Relaxed structures from a DFT study of interstitial H in a stack of amorphous HfO2 between TiN(001) electrodes with 5.2 more O per nm²

They can include metastable forms and reference structures, such as a clean host or a free molecule. Learned potentials proposed many of the starting structures, and made any amorphous part.

A periodic cell (HHf53N65O118Ti65), relaxed in r2SCAN:
302
Lattice="10.79 0 0 0 10.79 0 0.7237 -0.3621 28.615" pbc="T T T"
Ti 3.493 3.938 0.003
N 2.133 10.216 0.021
Ti 4.366 10.669 0.024
N 3.922 1.911 0.124
Ti 10.113 3.127 0.061
N 9.698 5.204 0.084
N 3.022 6.075 0.099
N 7.233 6.879 0.12
Ti 2.516 8.163 0.056
N 8.887 9.378 0.105
N 6.375 0.26 0.197
N 10.501 1.09 0.226
N 8.011 2.718 0.227
N 1.387 3.543 0.198
N 5.569 4.394 0.175
N 0.548 7.714 0.162
N 4.788 8.571 0.157
Ti 6.422 0.278 2.231
N 8.456 0.66 2.217
Ti 10.491 1.041 2.241
N 1.814 1.49 2.183
Ti 3.934 1.913 2.227
N 5.971 2.32 2.222
Ti 8.008 2.719 2.233
N 10.109 3.151 2.204
N 3.482 3.985 2.174
Ti 5.569 4.377 2.227
N 7.636 4.811 2.197
Ti 9.696 5.24 2.25
N 0.98 5.642 2.192
Ti 3.047 6.058 2.22
N 5.144 6.48 2.182
Ti 7.244 6.89 2.23
N 9.284 7.304 2.177
Ti 0.52 7.748 2.216
N 2.636 8.148 2.159
Ti 4.756 8.566 2.2
N 6.817 8.971 2.18
Ti 8.9 9.391 2.214
N 0.145 9.8 2.232
Ti 2.166 10.223 2.208
N 4.301 10.628 2.17
Ti 1.412 3.546 2.253
N 6.391 0.254 4.347
Ti 1.816 1.492 4.318
N 3.897 1.911 4.335
Ti 10.117 3.152 4.322
Ti 3.483 3.977 4.308
N 5.555 4.394 4.328
Ti 7.637 4.809 4.348
N 9.707 5.236 4.337
Ti 0.984 5.647 4.324
N 3.065 6.059 4.314
Ti 5.139 6.475 4.33
N 7.221 6.895 4.31
Ti 9.294 7.318 4.347
N 0.573 7.729 4.325
Ti 2.661 8.151 4.323
N 4.731 8.559 4.307
Ti 6.807 8.979 4.324
N 8.879 9.39 4.333
N 2.235 10.219 4.31
Ti 4.308 10.634 4.294
Ti 8.465 0.674 4.365
N 10.533 1.083 4.358
Ti 5.978 2.317 4.367
N 8.046 2.739 4.35
N 1.405 3.574 4.355
Ti 0.155 9.81 4.365
Ti 5.551 4.361 6.421
Ti 9.735 5.226 6.435
Ti 3.045 6.02 6.412
N 5.144 6.467 6.445
Ti 7.229 6.914 6.4
Ti 0.584 7.742 6.432
Ti 4.765 8.586 6.407
Ti 2.263 10.254 6.423
N 4.324 10.633 6.447
Ti 6.378 0.252 6.463
N 8.471 0.677 6.5
Ti 10.552 1.105 6.469
N 1.823 1.51 6.482
Ti 3.886 1.909 6.458
N 5.977 2.315 6.499
Ti 8.076 2.724 6.457
N 10.131 3.168 6.48
Ti 1.407 3.57 6.455
N 3.481 3.976 6.476
N 7.639 4.816 6.476
N 0.991 5.654 6.49
N 9.3 7.327 6.475
N 2.67 8.146 6.452
N 6.81 8.98 6.485
Ti 8.865 9.425 6.452
N 0.175 9.814 6.501
N 7.199 6.897 8.428
N 10.582 1.1 8.544
N 3.876 1.899 8.498
N 8.047 2.765 8.5
N 5.582 4.356 8.528
N 9.696 5.286 8.54
N 3.044 6.034 8.474
Ti 5.167 6.412 8.547
N 0.626 7.765 8.523
Ti 2.741 8.162 8.532
N 4.783 8.562 8.5
N 8.874 9.42 8.542
N 2.28 10.235 8.473
N 6.391 0.238 8.567
N 1.418 3.594 8.572
Ti 7.65 4.822 8.613
Ti 9.234 7.378 8.644
Ti 5.997 2.298 8.733
Ti 0.227 9.804 8.723
Ti 8.5 0.69 8.833
Ti 1.805 1.496 8.821
Ti 1.009 5.703 8.775
Ti 6.751 8.941 8.789
Ti 4.303 -0.106 8.928
Ti 10.127 3.207 8.927
Ti 3.438 3.965 8.853
O 5.084 6.123 10.4
O 3.069 8.172 10.431
O 7.629 4.913 10.541
O 9.044 7.41 10.467
O 8.662 0.958 10.555
O 5.763 2.381 10.559
O 10.014 3.572 10.615
O 3.671 3.738 10.646
O 0.731 5.984 10.607
O 0.481 9.687 10.564
O 4.245 0.127 10.691
O 1.856 1.419 10.68
O 6.61 8.567 10.699
Hf 5.798 4.296 11.258
Hf 9.505 5.494 11.313
Hf 1.298 7.897 11.429
Hf 4.817 7.855 11.473
Hf 3.813 1.817 11.773
Hf 8.306 8.643 12.115
Hf 0.767 0.326 12.161
O 7.184 10.483 12.344
Hf 8.432 1.303 12.529
O 10.407 7.637 12.483
O 7.269 2.986 12.586
O 9.66 10.247 12.637
O 5.36 6.263 12.812
O 2.717 7.021 12.753
O 1.71 9.415 12.764
O 4.808 3.692 12.949
O 8.277 6.54 12.856
O 10.431 1.924 12.99
O 4.489 9.016 13.042
O 2.396 1.2 13.144
O 10.178 4.884 13.084
O 4.887 1.174 13.501
O 2.248 4.033 13.454
Hf 3.609 5.403 13.739
O 6.96 8.383 13.66
Hf 6.037 10.183 14
Hf 0.495 3.498 14.139
H 9.485 9.54 14.149
Hf 10.104 6.72 14.223
Hf 2.814 8.665 14.323
Hf 6.246 2.957 14.406
Hf 6.758 6.403 14.383
O 7.41 1.147 14.489
O 7.516 4.545 14.744
O 9.389 8.848 14.857
O 0.924 7.887 15.02
Hf 3.224 1.083 15.107
O 0.609 5.404 15.139
O 5.065 5.141 15.185
O 4.317 9.987 15.233
O 1.836 10.258 15.245
O 3.166 6.742 15.348
O 1.622 2.303 15.576
O 8.626 6.575 15.676
O 9.974 0.656 15.754
O 4.691 2.426 15.814
O 9.979 3.324 15.865
O 6.795 9.91 15.998
Hf 10.928 9.585 16.139
O 6.177 7.292 16.167
Hf 8.084 0.77 16.496
O 7.247 2.759 16.474
Hf 8.633 4.593 16.545
Hf 1.238 6.529 16.711
Hf 4.515 6.312 16.974
Hf 11.064 1.985 17.079
O 3.494 0.508 17.186
Hf 7.77 8.175 17.189
Hf 4.971 9.83 17.257
O 3.89 8.211 17.384
O 10.397 5.519 17.488
O 11.191 8.133 17.484
O 8.979 9.82 17.52
Hf 5.518 2.673 17.658
O 0.712 0.069 17.751
O 6.37 0.754 17.911
O 5.6 4.672 17.907
O 2.702 5.756 17.869
O 9.268 1.62 18.119
O 8.017 6.556 18.328
O 8.246 4.215 18.459
O 6.392 8.81 18.491
O 1.57 2.245 18.625
Hf 2.549 0.451 18.992
O 4.384 1.968 19.232
O 4.819 6.511 19.337
Hf 10.022 10.43 19.317
Hf 9.797 5.876 19.354
O 4.442 10.158 19.399
O 10.506 3.919 19.628
Hf 6.71 5.391 19.635
O 6.641 2.747 19.757
O 9.494 8.396 19.757
Hf 8.748 2.753 19.897
O 0.886 6.558 19.915
O 1.236 9.851 19.869
Hf 6.167 0.608 20.006
Hf 2.863 6.042 20.004
O 2.839 4.05 20.182
O 8.21 0.552 20.268
Hf 5.149 8.323 20.321
O 10.493 1.419 20.456
O 7.039 7.243 20.606
Hf 1.153 2.905 20.658
O 8.443 4.947 20.737
O 2.985 7.979 20.778
O 2.552 1.301 20.858
Hf 4.393 2.979 21.017
Hf 0.757 8.3 21.054
O 5.526 4.649 21.346
O 6.339 9.712 21.299
O 10.137 9.813 21.523
Hf 8.413 8.447 21.554
O 5.368 1.337 21.781
O 9.795 6.994 21.872
O 8.845 2.766 22.003
O 11.32 4.259 22.097
O 2.896 5.888 22.141
O 5.133 7.374 22.182
Hf 9.561 0.867 22.349
O 3.766 9.934 22.39
O 3.018 2.948 22.604
Hf 9.358 4.916 22.679
Hf 2.688 0.801 22.862
O 8.156 10.216 22.929
O 0.676 1.367 22.966
O 1.321 8.29 23.008
Hf 3.393 7.827 23.085
Hf 5.692 -0.264 23.229
Hf 5.817 5.574 23.199
O 7.685 5.951 23.255
Hf 1.965 4.711 23.488
O 6.364 3.695 24.215
O 10.846 5.731 24.188
O 4.191 1.082 24.268
O 6.815 1.015 24.39
O 9.269 3.832 24.427
O 3.913 4.509 24.411
O 6.601 9.101 24.427
O 9.429 1.123 24.511
O 1.832 -0.076 24.565
O 2.392 6.617 24.635
O 4.94 6.779 24.595
O 9.659 8.779 24.583
O 4.099 9.109 24.642
O 1.184 3.317 24.849
Hf 11.221 7.678 24.846
Hf 4.811 2.801 25.111
Hf 8.299 10.114 25.089
Hf 11.37 1.409 25.237
Hf 7.882 2.556 25.213
Hf 10.48 4.578 25.96
Hf 5.609 8.245 25.97
Hf 3.68 5.773 26.089
Hf 2.991 9.947 26.084
O 1.266 8.841 26.382
O 6.214 2.484 26.536
O 10.196 6.654 26.575
O 10.289 -0.172 26.72
O 2.303 1.046 26.732
O 8.096 0.986 26.73
O 8.483 4.176 26.73
O 7.529 8.807 26.719
O 10.657 2.652 26.815
O 4.042 3.781 26.769
O 1.697 5.229 26.751
O 5.71 6.237 26.797
O 3.612 7.814 26.798
O 4.98 10.137 26.78
Ti 11.399 9.563 28.064
Ti 9.166 0.398 28.205
Ti 6.75 1.897 28.219
Ti 10.032 6.878 28.395
Ti 8.314 4.421 28.516
Ti 2.489 1.153 28.58
Ti 1.704 5.235 28.59
Ti 5.918 6.12 28.597
Ti 7.57 8.621 28.555

A periodic cell (HHf53N65O118Ti65), relaxed in r2SCAN:
302
Lattice="10.79 0 0 0 10.79 0 0.7237 -0.3621 28.615" pbc="T T T"
Ti 3.452 3.948 -0.001
N 2.09 10.215 0.033
Ti 4.327 10.673 0.027
N 3.881 1.917 0.134
Ti 10.076 3.137 0.053
N 9.665 5.216 0.098
N 2.99 6.076 0.122
N 7.197 6.886 0.129
Ti 2.485 8.161 0.064
N 8.847 9.38 0.118
N 6.334 0.264 0.204
N 10.459 1.099 0.236
N 7.975 2.729 0.229
N 1.349 3.549 0.206
N 5.533 4.406 0.184
N 0.506 7.711 0.177
N 4.747 8.577 0.175
Ti 6.378 0.282 2.238
N 8.411 0.664 2.228
Ti 10.443 1.046 2.249
N 1.769 1.494 2.195
Ti 3.892 1.919 2.233
N 5.928 2.326 2.225
Ti 7.964 2.729 2.24
N 10.065 3.158 2.212
N 3.438 3.99 2.186
Ti 5.524 4.385 2.235
N 7.593 4.818 2.207
N 0.936 5.648 2.209
Ti 3.002 6.063 2.233
N 5.101 6.486 2.194
Ti 7.203 6.896 2.239
N 9.239 7.311 2.205
Ti 0.475 7.753 2.227
N 2.589 8.153 2.175
Ti 4.707 8.57 2.212
N 6.773 8.976 2.195
Ti 8.856 9.391 2.223
Ti 2.116 10.227 2.216
N 4.253 10.633 2.179
Ti 1.369 3.553 2.265
Ti 9.655 5.248 2.26
N 0.098 9.804 2.259
Ti 1.769 1.5 4.329
N 3.848 1.917 4.344
Ti 10.068 3.153 4.336
Ti 3.436 3.984 4.322
N 5.507 4.399 4.337
N 9.658 5.239 4.346
Ti 0.934 5.653 4.34
N 3.013 6.066 4.327
Ti 5.09 6.483 4.345
N 7.17 6.901 4.316
N 0.521 7.733 4.348
Ti 2.606 8.156 4.338
N 4.677 8.566 4.319
Ti 6.746 8.984 4.34
N 8.823 9.395 4.347
N 2.183 10.225 4.325
Ti 4.254 10.641 4.304
N 6.338 0.259 4.361
Ti 8.411 0.675 4.377
N 10.482 1.09 4.364
Ti 5.928 2.322 4.369
N 7.995 2.741 4.359
N 1.356 3.579 4.364
Ti 7.588 4.813 4.359
Ti 9.241 7.32 4.379
Ti 10.892 9.818 4.4
Ti 5.5 4.356 6.43
Ti 9.687 5.213 6.449
Ti 2.98 6.034 6.428
N 5.088 6.477 6.444
Ti 7.179 6.919 6.405
Ti 4.684 8.606 6.415
Ti 2.212 10.266 6.447
Ti 6.315 0.264 6.485
N 8.408 0.678 6.515
Ti 10.492 1.123 6.471
N 1.773 1.521 6.494
Ti 3.844 1.913 6.476
N 5.922 2.32 6.509
Ti 8.004 2.713 6.467
N 10.077 3.168 6.496
Ti 1.364 3.579 6.457
N 3.431 3.986 6.489
N 7.585 4.816 6.485
N 0.935 5.66 6.516
N 9.243 7.33 6.5
Ti 0.521 7.741 6.461
N 2.601 8.155 6.474
N 6.74 8.985 6.501
Ti 8.787 9.433 6.468
N 10.903 9.822 6.522
N 4.263 10.644 6.455
N 7.154 6.899 8.446
N 10.521 1.125 8.547
N 3.834 1.929 8.512
N 7.988 2.75 8.527
N 5.539 4.37 8.527
N 9.649 5.253 8.525
N 2.981 6.042 8.473
Ti 5.118 6.454 8.506
N 4.664 8.569 8.522
N 2.209 10.253 8.506
N 6.328 0.249 8.6
N 1.369 3.608 8.591
Ti 7.601 4.812 8.606
Ti 9.164 7.367 8.613
N 0.543 7.779 8.624
Ti 2.667 8.155 8.569
N 8.789 9.4 8.571
Ti 10.934 9.877 8.634
Ti 5.94 2.309 8.816
Ti 3.407 4.001 8.838
Ti 0.933 5.665 8.807
Ti 6.662 8.933 8.819
Ti 8.422 0.679 8.887
Ti 1.775 1.545 8.859
Ti 10.072 3.175 8.889
Ti 4.239 -0.09 8.996
O 5.045 6.191 10.351
O 7.582 4.887 10.543
O 9.169 7.242 10.515
O 2.709 8.024 10.482
O 8.652 0.85 10.611
O 5.733 2.441 10.623
O 9.959 3.478 10.624
O 3.701 3.875 10.638
O 11.039 9.864 10.556
O 4.191 0.206 10.705
O 1.911 1.537 10.7
O 0.613 5.934 10.679
O 6.421 8.481 10.653
Hf 5.717 4.456 11.244
Hf 0.749 8.017 11.172
Hf 9.479 5.273 11.406
Hf 4.362 7.613 11.621
Hf 3.826 1.985 11.89
Hf 7.93 8.25 11.981
Hf 1.004 0.329 12.173
O 7.59 10.185 12.472
Hf 8.678 1.199 12.592
O 9.991 8.111 12.635
O 1.637 9.184 12.591
O 7.546 2.814 12.65
O 10.642 2.027 12.842
O 5.342 6.025 12.754
O 8.197 6.305 12.838
O 2.917 6.83 12.876
O 2.46 3.478 12.997
O 4.945 3.569 12.978
O 4.508 9.036 12.966
O 2.633 0.87 13.169
H 10.011 9.573 13.186
O 10.137 10.541 13.234
O 10.414 5.082 13.278
O 5.07 1.074 13.51
O 6.843 8.155 13.706
Hf 3.475 5.091 13.803
Hf 6.145 10.066 14.007
Hf 0.73 3.446 14.059
Hf 2.839 8.616 14.249
Hf 6.376 2.659 14.32
Hf 9.841 6.949 14.259
O 7.555 0.951 14.478
Hf 6.549 6.244 14.482
O 7.302 4.406 14.738
O 0.86 7.637 14.817
O 1.825 4.992 15.013
Hf 3.356 0.951 15.174
O 1.874 10.115 15.209
O 4.834 5.296 15.277
O 4.43 9.861 15.258
O 9.293 8.606 15.395
O 1.733 2.16 15.495
O 8.42 6.341 15.615
O 10.166 3.332 15.705
O 3.257 7.248 15.684
O 10.076 0.649 15.803
O 4.799 2.371 15.811
O 6.889 9.853 15.99
O 6.165 7.335 16.237
Hf 10.958 9.53 16.16
O 7.411 2.637 16.418
Hf 8.654 4.413 16.37
Hf 8.205 0.672 16.522
Hf 1.47 6.479 16.536
Hf 11.181 1.962 17.048
Hf 7.918 8.152 17.039
O 10.492 5.548 17.093
O 3.563 0.408 17.176
Hf 4.584 6.393 17.161
Hf 5.124 9.803 17.297
O 0.706 8.082 17.416
Hf 5.671 2.723 17.642
O 9.073 9.828 17.625
O 0.798 0.042 17.75
O 5.826 4.728 17.817
O 6.43 0.743 17.861
O 2.76 5.773 17.912
O 4.146 8.23 17.975
O 9.389 1.642 18.099
O 8.45 4.265 18.335
O 8.192 6.64 18.32
O 6.595 8.897 18.507
O 1.714 2.196 18.582
Hf 2.64 0.401 18.996
Hf 9.976 5.823 19.052
O 4.517 2.06 19.183
Hf 10.116 10.469 19.348
O 10.701 3.912 19.417
O 4.934 6.371 19.419
O 4.57 10.267 19.438
O 6.845 2.771 19.595
Hf 6.891 5.439 19.604
Hf 8.902 2.802 19.84
O 9.672 8.416 19.812
O 1.313 9.879 19.913
Hf 6.299 0.631 19.955
Hf 2.909 6.085 20.03
O 0.907 6.538 19.957
O 2.935 4.083 20.14
Hf 5.24 8.33 20.163
O 8.333 0.585 20.271
O 10.598 1.481 20.459
Hf 1.279 2.932 20.601
O 8.684 5.024 20.617
O 7.133 7.258 20.57
O 2.67 1.315 20.836
O 3.038 8.001 20.783
Hf 4.455 3.003 20.998
Hf 0.773 8.312 21.058
O 6.414 9.717 21.244
O 5.679 4.589 21.328
Hf 8.477 8.496 21.529
O 10.195 9.886 21.558
O 5.539 1.408 21.713
O 8.907 2.831 21.944
O 0.585 4.284 22.023
O 2.98 5.886 22.138
O 9.84 7.137 22.073
O 5.202 7.381 22.123
Hf 9.6 0.93 22.344
O 3.875 9.975 22.415
O 3.025 2.972 22.543
Hf 9.429 4.981 22.636
Hf 2.729 0.805 22.858
O 8.152 10.283 22.925
O 0.713 1.393 22.986
Hf 3.475 7.85 23.05
O 1.393 8.34 23.008
Hf 5.817 -0.178 23.12
Hf 5.853 5.599 23.136
O 7.718 5.935 23.184
Hf 1.998 4.713 23.457
O 4.247 1.148 24.192
O 6.397 3.742 24.248
O 10.877 5.737 24.168
O 6.85 1.087 24.387
O 9.289 3.867 24.4
O 3.921 4.497 24.403
O 6.56 9.185 24.433
O 9.452 1.159 24.517
O 1.868 -0.044 24.571
O 2.405 6.599 24.61
O 4.962 6.786 24.566
O 9.66 8.834 24.61
O 4.006 9.06 24.687
O 1.207 3.344 24.844
Hf 11.224 7.711 24.757
Hf 4.853 2.821 25.11
Hf 8.29 10.16 25.1
Hf 11.396 1.445 25.217
Hf 7.913 2.606 25.224
Hf 10.486 4.603 25.936
Hf 5.574 8.263 25.937
Hf 3.663 5.775 26.062
Hf 2.948 9.924 26.108
O 1.224 8.826 26.367
O 6.228 2.504 26.561
O 10.169 6.657 26.564
O 10.261 -0.183 26.742
O 8.089 0.98 26.731
O 2.267 1.05 26.747
O 8.482 4.204 26.727
O 7.495 8.813 26.721
O 10.642 2.673 26.806
O 4.03 3.786 26.772
O 1.684 5.242 26.76
O 5.679 6.253 26.8
O 3.583 7.795 26.822
O 4.938 10.139 26.79
Ti 11.348 9.567 28.046
Ti 9.126 0.403 28.215
Ti 6.714 1.911 28.239
Ti 9.998 6.879 28.365
Ti 8.283 4.433 28.513
Ti 7.526 8.625 28.549
Ti 2.449 1.158 28.587
Ti 1.669 5.244 28.595
Ti 5.876 6.125 28.595

A periodic cell (Hf53N65O118Ti65), relaxed in r2SCAN:
301
Lattice="10.79 0 0 0 10.79 0 0.7237 -0.3621 28.615" pbc="T T T"
Ti 10.067 3.126 0.041
N 2.084 10.205 0.026
Ti 4.323 10.66 0.024
N 3.875 1.904 0.129
N 9.662 5.203 0.087
N 2.988 6.061 0.114
N 7.188 6.874 0.126
Ti 2.479 8.153 0.061
N 8.837 9.359 0.131
N 6.329 0.249 0.206
N 10.45 1.082 0.23
N 7.97 2.719 0.225
N 1.343 3.536 0.196
N 5.526 4.393 0.179
N 0.498 7.705 0.163
N 4.745 8.567 0.172
Ti 6.37 0.266 2.238
N 8.402 0.649 2.235
Ti 10.433 1.029 2.24
N 1.759 1.48 2.188
Ti 3.884 1.906 2.226
N 5.92 2.311 2.221
Ti 7.957 2.713 2.235
N 10.057 3.142 2.2
N 3.431 3.975 2.178
Ti 5.518 4.374 2.228
N 7.584 4.804 2.196
Ti 9.646 5.234 2.248
N 0.929 5.633 2.192
Ti 2.998 6.049 2.223
N 5.093 6.472 2.189
Ti 7.194 6.881 2.237
N 9.231 7.295 2.199
Ti 0.47 7.739 2.217
N 2.581 8.139 2.163
Ti 4.699 8.556 2.208
N 6.764 8.961 2.202
Ti 8.848 9.375 2.222
Ti 2.108 10.21 2.212
N 4.247 10.619 2.175
Ti 1.36 3.538 2.252
N 0.088 9.789 2.254
Ti 1.763 1.483 4.32
N 3.837 1.9 4.335
N 7.984 2.728 4.349
Ti 10.06 3.142 4.321
N 1.348 3.562 4.349
Ti 3.427 3.971 4.312
N 5.498 4.386 4.339
Ti 7.575 4.8 4.342
N 9.648 5.222 4.329
Ti 0.93 5.637 4.319
N 3.008 6.051 4.321
Ti 5.081 6.468 4.33
N 7.16 6.883 4.322
N 0.513 7.715 4.339
Ti 2.597 8.135 4.3
N 4.663 8.547 4.324
N 8.815 9.374 4.35
N 2.173 10.205 4.322
Ti 4.242 10.621 4.299
N 6.325 0.243 4.354
Ti 8.4 0.656 4.398
N 10.473 1.071 4.354
Ti 5.91 2.309 4.362
Ti 9.233 7.303 4.362
Ti 6.74 8.962 4.356
Ti 10.88 9.794 4.398
Ti 7.99 2.722 6.45
Ti 1.355 3.562 6.439
Ti 5.49 4.355 6.435
Ti 9.661 5.198 6.428
Ti 3 6.033 6.422
Ti 7.152 6.877 6.415
Ti 4.652 8.568 6.424
Ti 2.206 10.219 6.441
N 4.243 10.621 6.447
Ti 6.279 0.252 6.469
N 8.396 0.66 6.527
Ti 10.495 1.117 6.456
N 1.762 1.497 6.482
Ti 3.823 1.9 6.469
N 5.904 2.311 6.496
N 10.066 3.15 6.465
N 3.424 3.97 6.469
N 7.569 4.801 6.474
N 0.933 5.634 6.47
N 5.077 6.46 6.462
N 9.232 7.307 6.493
Ti 0.536 7.709 6.456
N 2.591 8.13 6.451
N 6.724 8.962 6.505
Ti 8.783 9.389 6.467
N 10.891 9.798 6.514
N 10.507 1.106 8.524
N 3.81 1.916 8.495
N 7.971 2.725 8.522
N 9.629 5.22 8.474
N 3 6.011 8.471
N 7.158 6.879 8.455
N 0.527 7.734 8.527
N 4.648 8.546 8.539
N 2.175 10.226 8.522
N 6.301 0.243 8.559
N 1.358 3.565 8.563
N 5.529 4.368 8.555
Ti 5.081 6.436 8.631
N 8.764 9.384 8.644
Ti 10.951 9.84 8.605
Ti 8.403 0.704 8.695
Ti 7.609 4.82 8.675
Ti 0.936 5.599 8.743
Ti 9.191 7.296 8.661
Ti 2.635 8.106 8.749
Ti 6.64 8.925 8.706
Ti 1.744 1.532 8.83
Ti 5.913 2.29 8.812
Ti 10.036 3.146 8.919
Ti 3.416 3.976 8.868
Ti 4.209 -0.105 9.009
O 5.102 6.273 10.443
O 7.659 4.944 10.539
O 0.606 5.705 10.492
O 9.363 7.406 10.528
O 2.532 7.956 10.482
O 10.851 9.772 10.546
O 8.648 0.676 10.566
O 5.701 2.374 10.595
O 9.786 3.266 10.639
O 3.705 3.855 10.635
O 6.68 8.699 10.619
O 4.143 0.245 10.688
O 1.843 1.472 10.688
Hf 8.574 9.426 11.115
Hf 5.822 4.381 11.303
Hf 0.636 7.774 11.266
Hf 9.551 5.18 11.723
Hf 3.754 2.038 11.939
Hf 5.234 7.663 11.972
Hf 1.059 0.159 12.074
Hf 8.576 1.666 12.455
O 7.239 3.132 12.486
O 7.587 10.559 12.512
O 9.747 8.884 12.619
O 1.582 9.069 12.618
O 5.8 5.844 12.747
O 10.939 6.471 12.716
O 4.439 9.277 12.827
O 3.423 6.874 12.916
O 10.521 1.285 12.966
O 2.373 3.478 12.964
O 4.797 3.598 13.015
O 8.416 6.243 13.039
O 2.595 0.854 13.148
O 9.936 3.856 13.127
O 6.587 8.16 13.501
O 5.046 1.14 13.582
Hf 3.432 5.142 13.889
Hf 6.126 10.132 13.908
Hf 9.721 7.485 14.045
Hf 0.756 3.288 14.145
Hf 2.9 8.607 14.159
O 7.711 1.355 14.394
Hf 6.289 2.839 14.407
Hf 6.767 6.288 14.497
O 7.445 4.433 14.832
O 1.656 4.967 14.936
O 0.792 7.797 14.925
Hf 3.381 0.904 15.173
O 4.949 5.266 15.218
O 4.438 9.807 15.221
O 1.922 10.118 15.195
O 9.245 8.914 15.431
O 3.222 7.095 15.548
O 1.778 2.105 15.553
O 8.596 6.515 15.626
O 10.159 0.689 15.823
O 10.241 3.348 15.848
O 4.808 2.408 15.852
O 6.889 10.026 15.873
O 6.229 7.391 16.22
Hf 11.024 9.572 16.209
Hf 8.773 4.53 16.421
Hf 8.26 0.768 16.465
O 7.44 2.705 16.526
Hf 1.391 6.53 16.508
Hf 11.222 1.996 17.134
Hf 4.591 6.421 17.085
Hf 7.971 8.216 17.063
O 3.61 0.411 17.172
O 10.542 5.531 17.213
Hf 5.167 9.82 17.25
O 0.657 8.085 17.492
Hf 5.718 2.75 17.673
O 9.052 9.913 17.693
O 0.85 0.06 17.801
O 5.814 4.763 17.831
O 4.125 8.256 17.813
O 6.476 0.759 17.872
O 2.758 5.837 17.873
O 9.429 1.665 18.131
O 8.232 6.676 18.311
O 8.465 4.312 18.376
O 6.599 8.907 18.481
O 1.783 2.22 18.623
Hf 2.696 0.407 19.012
Hf 9.999 5.875 19.125
O 4.552 2.034 19.209
O 4.958 6.438 19.386
O 4.599 10.249 19.433
Hf 10.135 10.497 19.372
O 10.724 3.928 19.462
O 6.854 2.808 19.625
Hf 6.907 5.469 19.587
O 9.709 8.405 19.837
Hf 6.327 0.645 19.943
Hf 8.924 2.833 19.856
Hf 2.948 6.1 19.992
O 0.953 6.552 19.994
O 1.352 9.905 19.951
O 2.978 4.103 20.135
Hf 5.274 8.353 20.187
O 8.36 0.635 20.31
O 10.631 1.501 20.479
Hf 1.317 2.946 20.625
O 8.693 5.054 20.647
O 7.167 7.284 20.568
O 3.09 8.015 20.771
O 2.708 1.319 20.853
Hf 4.496 3.018 20.996
Hf 0.812 8.331 21.06
O 6.459 9.738 21.24
O 5.698 4.628 21.32
Hf 8.513 8.492 21.557
O 10.206 9.898 21.569
O 5.57 1.423 21.722
O 8.934 2.858 21.965
O 0.607 4.303 22.039
O 3.012 5.907 22.133
O 9.882 7.141 22.099
O 5.247 7.407 22.134
Hf 9.614 0.948 22.346
O 3.918 9.98 22.42
O 3.043 2.99 22.536
Hf 9.449 4.985 22.648
Hf 2.759 0.806 22.858
O 8.167 10.296 22.941
O 0.737 1.414 22.99
Hf 3.505 7.853 23.045
O 1.426 8.362 23.01
Hf 5.859 -0.158 23.106
Hf 5.883 5.612 23.136
O 7.746 5.96 23.202
Hf 2.029 4.73 23.447
O 4.265 1.159 24.193
O 6.428 3.754 24.247
O 10.892 5.743 24.182
O 6.869 1.107 24.39
O 9.314 3.867 24.411
O 3.951 4.506 24.4
O 6.565 9.204 24.445
O 9.473 1.162 24.527
O 1.881 -0.039 24.565
O 2.42 6.599 24.606
O 4.975 6.794 24.562
O 9.66 8.825 24.601
Hf 11.236 7.716 24.73
O 4 9.054 24.695
O 1.237 3.362 24.85
Hf 4.88 2.828 25.098
Hf 8.309 10.163 25.107
Hf 11.423 1.472 25.195
Hf 7.935 2.612 25.23
Hf 10.502 4.612 25.941
Hf 5.575 8.265 25.931
Hf 3.67 5.774 26.058
Hf 2.945 9.919 26.106
O 1.221 8.823 26.358
O 6.239 2.509 26.562
O 10.165 6.658 26.57
O 2.256 1.047 26.746
O 8.085 0.975 26.739
O 8.483 4.208 26.728
O 7.5 8.803 26.726
O 10.225 -0.231 26.752
O 10.637 2.666 26.795
O 4.03 3.775 26.763
O 1.689 5.244 26.758
O 5.68 6.247 26.797
O 3.584 7.789 26.822
O 4.937 10.138 26.791
Ti 11.339 9.542 28.039
Ti 9.117 0.381 28.219
Ti 6.713 1.902 28.233
Ti 9.994 6.868 28.365
Ti 8.277 4.424 28.509
Ti 7.519 8.606 28.543
Ti 2.442 1.142 28.58
Ti 4.171 3.573 28.599
Ti 1.667 5.235 28.591
Ti 5.869 6.112 28.59
